Relaxed structures from a DFT study of these cases:
- W on In's site with added H near the interface of amorphous Al2O3 on bixbyite In2O3(001)
- W on In's site near the interface of amorphous Al2O3 on bixbyite In2O3(001)

They can include metastable forms and reference structures, such as a clean host or a free molecule. Learned potentials proposed many of the starting structures, and made any amorphous part.

A periodic cell (Al44HIn47O138W, net moment 2 μB), relaxed in r2SCAN:
231
Lattice="10.1571 0 0 0 10.1571 0 0 0 26.5713" pbc="T T T"
O 6.49 4.032 0.109
O 1.955 4.521 0.256
O 3.867 9.475 0.341
In 2.667 7.771 0.938
In 7.869 2.694 1.106
In 0.079 4.961 1.074
In 7.598 7.751 1.134
In 0.204 9.835 1.058
In 5.278 0.575 1.244
In 2.697 2.791 1.227
In 5.34 5.432 1.24
O 9.306 1.244 2.089
O 1.192 6.441 2.128
O 6.301 9.096 2.119
O 4.194 4.036 2.22
O 3.997 6.794 2.315
O 1.706 9.173 2.417
O 3.648 1.341 2.545
O 8.733 4.129 2.475
O 6.785 6.332 2.513
O 9.064 8.661 2.461
O 6.494 1.746 2.615
O 1.361 3.633 2.675
In 7.814 0.126 3.309
In 2.647 5.248 3.304
In 0.478 7.765 3.64
In 5.493 7.758 3.642
In 9.966 2.669 3.679
In 4.906 2.686 3.754
In 2.627 0.169 3.992
In 7.773 5.201 4.05
O 3.975 8.739 4.743
O 1.323 1.697 4.846
O 6.433 3.656 4.85
O 9.107 6.794 4.778
O 6.761 9.192 4.836
O 8.722 1.258 4.878
O 3.643 4.149 4.904
O 1.73 6.364 4.875
O 6.308 6.441 5.218
O 4.088 1.358 5.282
O 9.195 4.015 5.269
O 1.199 9.103 5.255
In 7.772 7.768 6.141
In 2.662 2.716 6.221
In 5.207 4.911 6.23
In 0.164 5.575 6.205
In 2.678 7.781 6.214
In 5.212 9.979 6.156
In 0.105 0.49 6.253
In 7.777 2.67 6.254
O 1.249 4.046 7.218
O 4.121 6.468 7.212
O 6.354 1.272 7.256
O 9.007 9.201 7.281
O 8.74 6.381 7.531
O 1.692 1.281 7.587
O 6.799 4.125 7.554
O 1.342 6.834 7.642
O 6.526 8.776 7.603
O 3.701 9.225 7.55
O 9.044 1.632 7.712
O 4.014 3.671 7.672
In 2.684 5.256 8.434
W 7.568 0.078 8.535
In 9.948 7.792 8.737
In 0.462 2.698 8.764
In 5.579 2.768 8.779
In 4.868 7.837 8.777
In 2.675 0.179 9.094
In 7.772 5.279 9.074
H 6.286 9.705 9.565
O 7.218 1.541 9.678
O 6.412 6.853 9.824
O 4.125 1.712 9.949
O 9.148 3.754 9.865
O 1.262 8.792 9.89
O 8.645 9.297 9.888
O 1.735 4.134 9.985
O 3.626 6.398 9.971
O 6.379 4.101 10.317
O 9.185 6.508 10.327
O 1.288 1.389 10.361
O 3.983 9.141 10.355
In 2.703 2.711 11.335
In 7.831 2.803 11.305
In 0.164 4.925 11.287
In 5.235 5.631 11.281
In 2.624 7.802 11.305
In 7.7 7.805 11.288
In 0.137 10.048 11.322
In 5.088 0.461 11.405
O 4.156 4.04 12.177
O 6.262 9.129 12.257
O 9.182 1.41 12.387
O 1.218 6.449 12.361
O 6.406 1.795 12.518
O 6.792 6.376 12.612
O 9.081 8.806 12.603
O 8.786 4.171 12.652
O 4.013 6.885 12.692
O 1.665 9.211 12.675
O 1.375 3.67 12.753
O 3.612 1.308 12.858
In 7.663 0.153 13.431
In 2.735 5.282 13.398
In 4.939 2.754 13.835
In 0.378 7.775 13.8
In 10.02 2.759 13.932
In 5.502 7.741 13.951
In 7.875 5.336 14.162
In 2.556 0.068 14.304
O 3.831 4.253 14.818
O 8.912 7.015 14.873
O 6.978 8.971 14.885
O 4.158 9.047 15.006
O 1.069 1.426 15.095
O 6.72 3.571 15.067
O 8.686 1.13 15.201
O 5.823 1.236 15.154
O 9.338 4.18 15.346
O 6.105 6.147 15.261
O 2.151 6.296 15.253
O 1.101 8.916 15.451
Al 7.26 2.006 15.781
Al 7.999 8.098 15.961
Al 4.796 0.147 16.077
Al 10.137 0.188 16.104
O 3.365 1.181 16.263
Al 6.03 4.734 16.255
Al 3.065 4.935 16.289
O 1.606 3.877 16.417
Al 1.928 2.098 16.734
Al 0.061 4.781 16.732
Al 1.684 7.311 16.671
O 9.136 9.078 16.938
O 4.639 4.088 17.124
O 0.12 6.514 17.199
O 7.468 4.872 17.386
O 7.066 7.605 17.358
O 0.638 1.086 17.539
O 7.299 2.065 17.545
O 2.866 6.128 17.642
O 5.595 9.901 17.568
O 1.469 8.511 18.024
O 9.768 3.939 18.322
Al 8.004 3.47 18.414
Al 7.59 6.317 18.399
Al 9.871 8.135 18.366
O 2.455 2.781 18.47
Al 4.177 3.199 18.563
Al 5.859 8.298 18.574
Al 6.518 0.813 18.712
O 4.147 8.012 18.978
Al 0.76 0.705 19.277
O 5.016 1.81 19.375
Al 1.099 3.588 19.361
Al 3.384 6.233 19.396
O 6.202 6.588 19.389
O 8.901 6.951 19.447
Al 2.601 8.72 19.357
O 6.819 9.406 19.598
O 9.747 9.533 19.615
O 6.93 3.909 19.714
O 4.288 4.566 19.657
O 2.461 0.273 19.764
O 7.723 1.448 20.024
O 0.306 2.191 20.172
O 1.883 4.867 20.273
O 2.111 7.319 20.291
Al 5.946 5.314 20.593
Al 8.238 9.834 20.659
Al 3.941 1.014 20.772
Al 6.496 2.565 20.91
O 4.298 6.273 21.208
Al 8.571 6.784 21.253
Al 3.692 4.242 21.42
O 3.108 2.477 21.51
Al 9.274 2.271 21.566
Al 1.664 6.166 21.637
O 5.547 1.221 21.728
O 7.312 5.677 21.728
O 5.452 3.944 21.783
O 7.901 8.371 21.794
O 3.743 9.5 21.767
O 9.171 0.54 22.014
O 10.055 6.117 21.998
O 7.766 2.951 22.097
Al 3.995 7.725 22.193
O 0.158 3.394 22.503
O 2.513 4.679 22.706
Al 1.837 2.86 22.818
O 1.493 0.976 22.936
O 2.401 7.358 22.852
Al 6.939 4.235 23.08
Al 2.936 0 23.195
Al 6.949 8.293 23.339
Al 0.007 0.08 23.397
Al 9.955 4.957 23.401
Al 5.737 1.186 23.474
O 5.224 7.745 23.485
O 0.111 8.574 23.945
O 6.908 10.022 23.973
O 4.113 0.924 24.115
O 6.168 2.732 24.156
O 8.431 4.668 24.164
O 6.122 5.394 24.156
O 7.954 7.37 24.428
Al 1.756 7.709 24.532
O 1.667 3.149 24.597
O 0.854 5.878 24.554
O 2.497 9.356 24.649
O 9.495 1.06 24.774
Al 4.834 6.362 24.882
Al 2.334 4.875 25.141
O 4.117 4.589 25.31
Al 7.487 5.791 25.259
Al 7.929 0.355 25.371
O 3.136 6.811 25.43
Al 9.45 7.77 25.387
Al 0.473 2.255 25.568
Al 5.275 3.27 25.571
Al 3.23 0.478 25.744
O 6.023 6.738 26.277
O 0.88 8.076 26.315
O 8.612 9.148 26.299
O 4.223 2.01 26.427
O 1.595 1.172 26.52
O 6.941 1.175 26.509
O 8.792 6.339 26.535
O 9.591 3.227 26.551

A periodic cell (Al44HIn47O138W, charge +3, net moment 1 μB), relaxed in r2SCAN:
231
Lattice="10.1571 0 0 0 10.1571 0 0 0 26.5713" pbc="T T T"
O 1.592 1.065 -0.002
O 9.611 3.143 0.022
O 6.569 3.975 0.162
O 1.979 4.553 0.207
O 3.892 9.402 0.343
In 2.667 7.7 0.87
In 0.091 4.947 0.97
In 7.894 2.65 1.147
In 2.713 2.792 1.136
In 5.282 5.373 1.13
In 7.581 7.71 1.126
In 0.21 9.784 1.054
In 5.287 0.52 1.253
O 1.181 6.384 2.115
O 9.32 1.19 2.163
O 4.193 4.003 2.215
O 6.311 9.061 2.196
O 3.981 6.753 2.291
O 1.714 9.109 2.404
O 3.665 1.314 2.529
O 8.783 4.113 2.488
O 6.741 6.28 2.5
O 9.048 8.618 2.495
O 6.512 1.691 2.678
O 1.413 3.571 2.651
In 2.645 5.208 3.249
In 7.826 0.084 3.335
In 10.002 2.664 3.639
In 0.496 7.71 3.591
In 5.476 7.682 3.613
In 4.893 2.673 3.707
In 2.653 0.128 3.909
In 7.787 5.201 3.996
O 4.008 8.711 4.734
O 1.354 1.669 4.816
O 6.414 3.676 4.808
O 9.129 6.765 4.777
O 3.647 4.144 4.906
O 1.74 6.312 4.866
O 8.748 1.237 4.958
O 6.78 9.185 4.963
O 1.269 9.053 5.201
O 4.095 1.365 5.284
O 9.197 3.989 5.275
O 6.329 6.444 5.256
In 7.726 2.68 6.135
In 7.827 7.765 6.118
In 5.176 9.982 6.117
In 0.215 0.433 6.153
In 2.662 2.717 6.185
In 5.209 4.891 6.21
In 0.169 5.555 6.183
In 2.692 7.732 6.164
O 1.242 4.022 7.221
O 4.114 6.441 7.218
O 9.136 9.203 7.209
O 6.414 1.156 7.271
O 6.814 4.019 7.541
O 8.711 6.394 7.53
O 3.734 9.215 7.535
O 1.65 1.273 7.58
O 1.35 6.807 7.628
O 4.011 3.655 7.665
O 9.04 1.588 7.853
O 6.673 8.776 8.009
W 7.871 0.294 8.433
In 2.676 5.229 8.434
In 9.973 7.761 8.744
H 6.939 8.06 8.656
In 0.558 2.735 8.827
In 5.531 2.726 8.799
In 4.692 7.772 8.828
In 2.664 0.19 9.106
In 7.768 5.232 9.06
O 6.425 6.896 9.743
O 6.94 1.292 9.771
O 9.122 3.681 9.848
O 8.61 9.312 9.794
O 1.264 8.802 9.873
O 4.052 1.724 9.969
O 1.724 4.153 10.002
O 3.597 6.362 10.004
O 6.36 4.095 10.289
O 9.154 6.47 10.297
O 4.008 9.159 10.337
O 1.284 1.394 10.371
In 7.794 2.774 11.313
In 0.134 4.929 11.322
In 5.224 5.619 11.329
In 7.719 7.775 11.334
In 2.679 2.733 11.402
In 2.621 7.827 11.352
In 0.171 10.046 11.377
In 5.057 0.506 11.46
O 4.13 4.068 12.221
O 6.282 9.154 12.184
O 1.206 6.474 12.311
O 9.168 1.415 12.354
O 6.381 1.829 12.541
O 8.74 4.178 12.643
O 6.773 6.37 12.599
O 9.107 8.78 12.572
O 1.712 9.247 12.646
O 4.013 6.896 12.7
O 1.343 3.717 12.763
O 3.585 1.36 12.88
In 7.671 0.156 13.411
In 2.676 5.344 13.472
In 4.924 2.81 13.869
In 0.433 7.758 13.891
In 9.973 2.808 13.952
In 5.454 7.764 13.999
In 7.869 5.361 14.194
In 2.476 0.159 14.342
O 6.956 8.99 14.845
O 3.829 4.347 14.862
O 8.887 7.042 14.881
O 4.116 9.116 14.987
O 5.781 1.29 15.136
O 1.042 1.612 15.143
O 6.711 3.603 15.06
O 1.929 6.55 15.116
O 8.644 1.179 15.162
O 6.081 6.148 15.268
O 0.927 9.203 15.298
O 9.338 4.227 15.371
Al 7.225 2.032 15.783
Al 7.986 8.143 15.943
Al 4.745 0.221 16.06
Al 10.06 0.289 16.108
O 3.317 1.241 16.284
Al 6.059 4.741 16.288
Al 3.191 4.789 16.435
O 1.623 3.965 16.464
Al 1.874 2.151 16.781
Al 0.035 4.783 16.798
Al 1.745 7.188 16.766
O 9.091 9.12 16.94
O 4.697 4.009 17.183
O 0.157 6.5 17.277
O 7.027 7.619 17.318
O 7.503 4.877 17.391
O 7.319 2.104 17.536
O 5.652 9.997 17.487
O 0.585 1.137 17.572
O 3.07 6.171 17.555
O 1.461 8.541 17.91
Al 9.84 8.157 18.325
O 9.793 3.955 18.404
Al 7.475 6.325 18.388
Al 5.874 8.44 18.441
O 2.431 2.844 18.518
Al 8.026 3.472 18.461
Al 6.536 0.863 18.699
Al 4.171 3.185 18.661
O 4.188 8.201 18.874
O 5.939 6.474 19.21
Al 2.585 8.755 19.245
Al 0.734 0.724 19.308
Al 3.849 6.414 19.32
O 5.003 1.778 19.39
O 8.772 6.989 19.417
Al 1.107 3.592 19.51
O 6.839 9.418 19.544
O 9.758 9.511 19.624
O 6.888 3.909 19.708
O 4.21 4.573 19.727
O 2.434 0.268 19.756
O 7.714 1.461 20
O 2.209 7.239 20.058
O 0.294 2.181 20.241
Al 5.917 5.276 20.613
O 1.837 4.718 20.665
Al 8.226 9.867 20.651
Al 3.953 0.983 20.79
Al 6.523 2.558 20.933
O 4.409 6.369 21.186
Al 8.511 6.835 21.23
Al 1.559 6.333 21.415
O 3.108 2.412 21.538
Al 3.641 4.202 21.524
O 5.582 1.201 21.741
Al 9.354 2.29 21.684
O 7.274 5.719 21.686
O 5.459 3.924 21.799
O 7.858 8.413 21.788
O 3.747 9.485 21.77
O 10.012 6.18 21.935
O 9.158 0.545 22.035
O 7.816 2.989 22.086
Al 4.022 7.729 22.218
O 0.254 3.397 22.616
O 2.371 7.297 22.722
O 1.479 0.93 22.968
Al 1.933 2.792 22.959
Al 6.928 4.222 23.085
O 2.862 4.437 23.121
Al 2.933 10.135 23.193
Al 6.939 8.309 23.348
Al 10.152 0.036 23.401
Al 9.965 4.993 23.358
Al 5.726 1.172 23.488
O 5.223 7.751 23.529
O 0.125 8.528 23.933
O 6.891 10.014 24.009
O 4.098 0.904 24.124
O 8.439 4.694 24.125
O 6.187 2.71 24.176
O 6.115 5.377 24.165
O 7.96 7.381 24.421
Al 1.757 7.62 24.449
O 0.895 5.844 24.496
O 2.532 9.263 24.619
O 1.731 2.991 24.736
O 9.486 0.995 24.799
Al 4.874 6.388 24.892
Al 2.449 4.78 25.032
Al 7.51 5.797 25.228
O 3.157 6.761 25.335
Al 7.918 0.319 25.396
Al 9.463 7.757 25.384
Al 0.47 2.155 25.605
Al 5.35 3.212 25.635
O 4.244 4.602 25.619
Al 3.236 0.396 25.739
O 6.072 6.755 26.285
O 0.883 8.035 26.317
O 8.616 9.114 26.331
O 4.255 1.939 26.443
O 8.808 6.315 26.52
O 6.953 1.13 26.565

A periodic cell (Al44HIn47O138W, charge +3, net moment 1 μB), relaxed in r2SCAN:
231
Lattice="10.1571 0 0 0 10.1571 0 0 0 26.5713" pbc="T T T"
O 1.596 1.065 -0.002
O 9.614 3.146 0.012
O 6.571 3.978 0.159
O 1.982 4.552 0.204
O 3.896 9.403 0.344
In 2.67 7.702 0.867
In 0.095 4.948 0.962
In 7.897 2.65 1.137
In 2.715 2.792 1.136
In 5.281 5.375 1.126
In 7.581 7.715 1.128
In 0.214 9.786 1.054
In 5.287 0.523 1.257
O 9.322 1.192 2.149
O 1.187 6.385 2.11
O 4.195 4.007 2.213
O 6.313 9.067 2.209
O 3.981 6.757 2.29
O 1.719 9.115 2.411
O 3.666 1.316 2.532
O 8.789 4.11 2.473
O 6.737 6.288 2.496
O 9.05 8.621 2.498
O 1.415 3.574 2.648
O 6.515 1.695 2.678
In 2.647 5.21 3.249
In 7.83 0.091 3.335
In 10.006 2.66 3.629
In 0.508 7.715 3.584
In 5.462 7.689 3.613
In 4.894 2.676 3.708
In 2.655 0.133 3.921
In 7.787 5.194 3.97
O 9.142 6.746 4.747
O 4.011 8.73 4.742
O 1.355 1.667 4.814
O 6.413 3.7 4.79
O 8.753 1.245 4.938
O 3.641 4.141 4.904
O 1.755 6.328 4.864
O 6.788 9.184 4.992
O 6.323 6.455 5.246
O 1.238 9.053 5.221
O 4.096 1.368 5.288
O 9.204 3.997 5.259
In 0.185 0.442 6.149
In 7.729 2.718 6.13
In 7.849 7.729 6.07
In 5.201 10.012 6.138
In 2.658 2.711 6.188
In 5.202 4.896 6.202
In 0.184 5.553 6.17
In 2.695 7.753 6.179
O 6.475 1.288 7.206
O 1.242 4.023 7.215
O 4.115 6.439 7.216
O 9.013 9.195 7.221
O 6.797 4.092 7.535
O 8.707 6.406 7.513
O 3.718 9.203 7.538
O 1.623 1.26 7.577
O 1.34 6.808 7.621
O 4.001 3.654 7.66
O 9.038 1.664 7.814
O 6.301 9.213 8.289
In 2.668 5.229 8.43
W 7.923 0.345 8.473
H 5.639 9.837 8.633
In 9.961 7.756 8.737
In 0.553 2.744 8.828
In 5.543 2.758 8.788
In 4.745 7.697 8.848
In 2.65 0.168 9.098
In 7.75 5.256 9.068
O 6.955 1.339 9.793
O 9.122 3.704 9.85
O 6.39 6.814 9.818
O 8.649 9.372 9.784
O 4.064 1.71 9.942
O 1.251 8.795 9.868
O 1.721 4.15 9.999
O 3.574 6.345 10.009
O 6.358 4.072 10.301
O 9.149 6.492 10.289
O 4.014 9.149 10.324
O 1.288 1.391 10.366
In 7.792 2.78 11.322
In 0.129 4.935 11.318
In 5.231 5.607 11.344
In 2.625 7.821 11.342
In 7.687 7.775 11.311
In 2.681 2.733 11.39
In 0.183 10.049 11.389
In 5.045 0.509 11.468
O 4.127 4.059 12.223
O 6.279 9.159 12.176
O 1.201 6.474 12.307
O 9.174 1.418 12.358
O 9.095 8.774 12.549
O 6.381 1.823 12.555
O 8.741 4.185 12.646
O 6.774 6.379 12.626
O 1.718 9.24 12.643
O 4.01 6.891 12.701
O 1.343 3.717 12.755
O 3.577 1.36 12.876
In 7.674 0.151 13.405
In 2.67 5.343 13.471
In 4.921 2.808 13.872
In 9.974 2.813 13.95
In 0.425 7.757 13.884
In 5.453 7.757 14.002
In 7.868 5.366 14.201
In 2.472 0.158 14.344
O 6.953 8.993 14.843
O 3.822 4.344 14.861
O 8.887 7.047 14.888
O 4.114 9.115 14.986
O 5.772 1.294 15.146
O 1.041 1.619 15.144
O 6.712 3.605 15.062
O 1.922 6.554 15.113
O 8.64 1.18 15.162
O 6.074 6.149 15.283
O 0.909 9.213 15.281
O 9.339 4.229 15.373
Al 7.221 2.031 15.782
Al 7.984 8.149 15.944
Al 4.74 0.219 16.062
Al 10.054 0.294 16.106
O 3.31 1.234 16.288
Al 6.061 4.738 16.294
Al 3.193 4.783 16.437
O 1.623 3.966 16.468
Al 1.871 2.15 16.781
Al 0.034 4.782 16.801
Al 1.745 7.18 16.766
O 9.09 9.124 16.942
O 4.697 4.002 17.183
O 0.157 6.498 17.282
O 7.03 7.621 17.32
O 7.506 4.875 17.395
O 7.318 2.102 17.536
O 5.65 9.995 17.488
O 0.581 1.138 17.572
O 3.072 6.167 17.554
O 1.463 8.54 17.902
Al 9.841 8.157 18.323
O 9.793 3.953 18.407
Al 7.477 6.325 18.388
Al 5.875 8.439 18.442
O 2.431 2.841 18.519
Al 8.026 3.469 18.463
Al 6.536 0.862 18.698
Al 4.17 3.181 18.662
O 4.188 8.198 18.874
O 5.941 6.472 19.209
Al 2.585 8.754 19.239
Al 0.734 0.724 19.308
Al 3.849 6.412 19.319
O 5.003 1.775 19.391
O 8.773 6.989 19.418
Al 1.107 3.591 19.511
O 6.839 9.418 19.545
O 9.761 9.51 19.624
O 6.888 3.906 19.709
O 4.211 4.571 19.727
O 2.434 0.266 19.755
O 7.715 1.46 20
O 2.208 7.239 20.055
O 0.296 2.18 20.243
Al 5.918 5.274 20.612
Al 8.228 9.866 20.65
O 1.838 4.717 20.665
Al 3.954 0.981 20.79
Al 6.524 2.556 20.933
O 4.408 6.368 21.184
Al 8.511 6.834 21.23
Al 1.559 6.333 21.412
O 3.11 2.411 21.537
Al 3.642 4.202 21.523
O 5.582 1.2 21.741
Al 9.354 2.289 21.684
O 7.274 5.718 21.686
O 5.459 3.924 21.799
O 7.859 8.412 21.788
O 3.747 9.485 21.77
O 10.013 6.179 21.935
O 9.158 0.544 22.035
O 7.817 2.988 22.087
Al 4.023 7.729 22.215
O 0.255 3.396 22.617
O 2.372 7.297 22.72
O 1.481 0.929 22.968
Al 1.935 2.791 22.957
Al 6.929 4.223 23.084
O 2.863 4.437 23.12
Al 2.934 10.135 23.194
Al 6.94 8.309 23.346
Al 10.153 0.034 23.4
Al 9.966 4.993 23.358
Al 5.727 1.172 23.488
O 5.223 7.751 23.527
O 0.127 8.526 23.934
O 6.892 10.014 24.008
O 4.099 0.904 24.125
O 8.44 4.695 24.125
O 6.188 2.711 24.175
O 6.116 5.378 24.165
O 7.96 7.382 24.421
Al 1.759 7.62 24.447
O 0.897 5.843 24.497
O 2.534 9.262 24.62
O 1.736 2.988 24.734
O 9.488 0.992 24.799
Al 4.875 6.39 24.89
Al 2.451 4.778 25.029
Al 7.511 5.798 25.228
O 3.158 6.763 25.335
Al 7.918 0.318 25.396
Al 9.463 7.758 25.385
Al 0.473 2.153 25.603
Al 5.351 3.214 25.634
O 4.245 4.604 25.617
Al 3.24 0.397 25.739
O 6.072 6.758 26.284
O 0.883 8.039 26.32
O 8.615 9.114 26.333
O 4.257 1.94 26.443
O 8.808 6.317 26.52
O 6.951 1.128 26.564

A periodic cell (Al44HIn47O138W, charge +3, net moment 1 μB), relaxed in r2SCAN:
231
Lattice="10.1571 0 0 0 10.1571 0 0 0 26.5713" pbc="T T T"
O 9.602 3.158 0.016
O 6.558 3.991 0.153
O 1.969 4.566 0.204
O 3.882 9.419 0.337
In 2.66 7.715 0.862
In 0.079 4.964 0.956
In 0.2 9.798 1.044
In 7.884 2.665 1.136
In 2.703 2.804 1.128
In 5.268 5.386 1.12
In 7.568 7.724 1.117
In 5.279 0.534 1.243
O 1.171 6.394 2.109
O 9.311 1.202 2.156
O 4.184 4.016 2.209
O 6.3 9.074 2.192
O 3.97 6.765 2.287
O 1.703 9.121 2.398
O 3.658 1.325 2.523
O 8.776 4.124 2.481
O 6.731 6.292 2.494
O 9.037 8.629 2.49
O 1.409 3.578 2.649
O 6.505 1.704 2.671
In 2.635 5.218 3.239
In 7.816 0.095 3.325
In 9.995 2.673 3.628
In 0.485 7.72 3.581
In 5.468 7.69 3.604
In 4.885 2.683 3.698
In 2.645 0.136 3.9
In 7.778 5.21 3.986
O 4 8.719 4.728
O 1.346 1.675 4.81
O 6.407 3.685 4.801
O 9.122 6.772 4.772
O 3.638 4.152 4.9
O 1.732 6.318 4.86
O 8.741 1.242 4.953
O 6.774 9.193 4.959
O 1.262 9.058 5.195
O 4.089 1.373 5.279
O 9.19 3.996 5.268
O 6.321 6.451 5.252
In 0.207 0.437 6.143
In 7.719 2.686 6.124
In 7.82 7.77 6.111
In 5.168 9.988 6.109
In 2.655 2.723 6.176
In 5.202 4.896 6.202
In 0.163 5.56 6.174
In 2.686 7.735 6.155
O 1.234 4.027 7.216
O 4.106 6.444 7.212
O 9.13 9.206 7.207
O 6.41 1.157 7.268
O 6.809 4.021 7.532
O 8.706 6.399 7.527
O 3.729 9.215 7.529
O 1.641 1.273 7.573
O 1.345 6.812 7.624
O 4.005 3.658 7.659
O 9.032 1.59 7.853
O 6.666 8.776 8.007
W 7.865 0.294 8.428
In 2.667 5.23 8.428
H 6.936 8.058 8.649
In 9.968 7.76 8.741
In 0.554 2.736 8.819
In 5.527 2.725 8.786
In 4.687 7.77 8.821
In 2.658 0.184 9.094
In 7.769 5.228 9.052
O 6.42 6.89 9.736
O 6.926 1.279 9.771
O 9.119 3.676 9.842
O 8.61 9.31 9.791
O 4.046 1.714 9.947
O 1.258 8.794 9.885
O 1.718 4.151 10.001
O 3.587 6.362 9.998
O 6.364 4.088 10.275
O 9.159 6.466 10.301
O 3.999 9.154 10.333
O 1.279 1.385 10.36
In 7.792 2.771 11.308
In 0.128 4.914 11.326
In 5.228 5.612 11.31
In 7.713 7.771 11.327
In 5.071 0.504 11.43
In 2.679 2.711 11.387
In 2.619 7.824 11.351
In 0.154 10.05 11.364
O 4.134 4.048 12.179
O 6.282 9.15 12.175
O 9.159 1.408 12.35
O 1.204 6.461 12.343
O 6.377 1.828 12.53
O 8.743 4.162 12.643
O 6.777 6.356 12.587
O 9.099 8.785 12.569
O 4.014 6.891 12.683
O 1.681 9.232 12.671
O 1.338 3.684 12.752
O 3.594 1.331 12.86
In 7.649 0.165 13.42
In 2.703 5.3 13.423
In 0.402 7.764 13.849
In 4.924 2.783 13.872
In 9.984 2.773 13.966
In 5.469 7.744 13.984
In 7.867 5.334 14.195
In 2.522 0.115 14.34
O 3.828 4.297 14.822
O 6.975 8.961 14.829
O 8.903 7.025 14.862
O 4.148 9.093 14.991
O 5.821 1.256 15.119
O 1.051 1.49 15.11
O 6.709 3.59 15.063
O 8.669 1.158 15.162
O 6.089 6.142 15.25
O 2.11 6.358 15.229
O 9.348 4.214 15.363
O 1.069 9 15.415
Al 7.25 2.025 15.784
Al 7.993 8.121 15.942
Al 4.772 0.209 16.06
Al 10.124 0.228 16.117
O 3.34 1.232 16.257
Al 6.027 4.738 16.279
Al 3.094 4.962 16.316
O 1.619 3.938 16.438
Al 1.722 7.316 16.713
Al 1.908 2.155 16.783
Al 0.058 4.801 16.782
O 9.109 9.107 16.917
O 4.632 4.094 17.147
O 0.155 6.537 17.23
O 7.034 7.627 17.321
O 7.484 4.884 17.373
O 7.315 2.112 17.533
O 5.654 9.99 17.496
O 0.609 1.132 17.553
O 3.019 6.236 17.596
O 1.435 8.579 17.973
Al 9.833 8.16 18.345
Al 8.021 3.49 18.449
O 9.789 3.982 18.389
Al 7.475 6.323 18.386
O 2.42 2.843 18.518
Al 5.871 8.429 18.471
Al 4.149 3.241 18.616
Al 6.518 0.878 18.702
O 4.178 8.225 18.912
O 5.957 6.521 19.225
Al 0.725 0.736 19.3
Al 3.785 6.429 19.312
Al 2.578 8.779 19.288
O 4.99 1.825 19.367
O 8.777 6.988 19.417
Al 1.099 3.608 19.497
O 6.827 9.439 19.555
O 9.729 9.538 19.62
O 6.892 3.947 19.7
O 4.202 4.602 19.715
O 2.423 0.3 19.77
O 7.698 1.487 19.997
O 2.186 7.27 20.097
O 0.275 2.2 20.225
Al 5.9 5.309 20.606
O 1.826 4.737 20.653
Al 8.212 9.891 20.653
Al 3.938 1.022 20.774
Al 6.507 2.59 20.917
O 4.385 6.377 21.187
Al 8.501 6.847 21.232
Al 1.547 6.34 21.435
O 3.096 2.442 21.537
Al 3.63 4.232 21.512
O 5.564 1.228 21.724
Al 9.336 2.311 21.67
O 7.256 5.741 21.693
O 5.447 3.948 21.787
O 7.853 8.428 21.787
O 3.735 9.502 21.764
O 9.998 6.191 21.945
O 9.143 0.568 22.033
O 7.8 3.012 22.077
Al 4.006 7.746 22.21
O 0.239 3.412 22.609
O 2.361 7.312 22.737
Al 1.92 2.813 22.948
O 1.469 0.949 22.962
Al 6.914 4.246 23.073
O 2.84 4.467 23.111
Al 2.922 10.153 23.185
Al 6.927 8.324 23.34
Al 10.141 0.055 23.394
Al 9.95 5.004 23.362
Al 5.714 1.191 23.472
O 5.209 7.767 23.523
O 0.112 8.547 23.93
O 6.878 10.032 23.998
O 4.089 0.921 24.116
O 8.423 4.707 24.126
O 6.174 2.727 24.165
O 6.098 5.392 24.164
O 7.944 7.396 24.418
O 0.878 5.859 24.503
Al 1.745 7.642 24.452
O 2.519 9.286 24.616
O 1.72 3.009 24.728
O 9.475 1.01 24.796
Al 4.86 6.41 24.884
Al 2.435 4.796 25.027
Al 7.495 5.811 25.224
O 3.145 6.783 25.343
Al 7.905 0.334 25.386
Al 9.449 7.772 25.376
Al 0.461 2.17 25.597
Al 5.338 3.231 25.623
O 4.228 4.618 25.613
Al 3.229 0.414 25.731
O 6.058 6.772 26.281
O 0.87 8.051 26.313
O 8.603 9.129 26.325
O 4.246 1.956 26.436
O 8.794 6.33 26.516
O 1.583 1.083 26.565
O 6.944 1.143 26.559
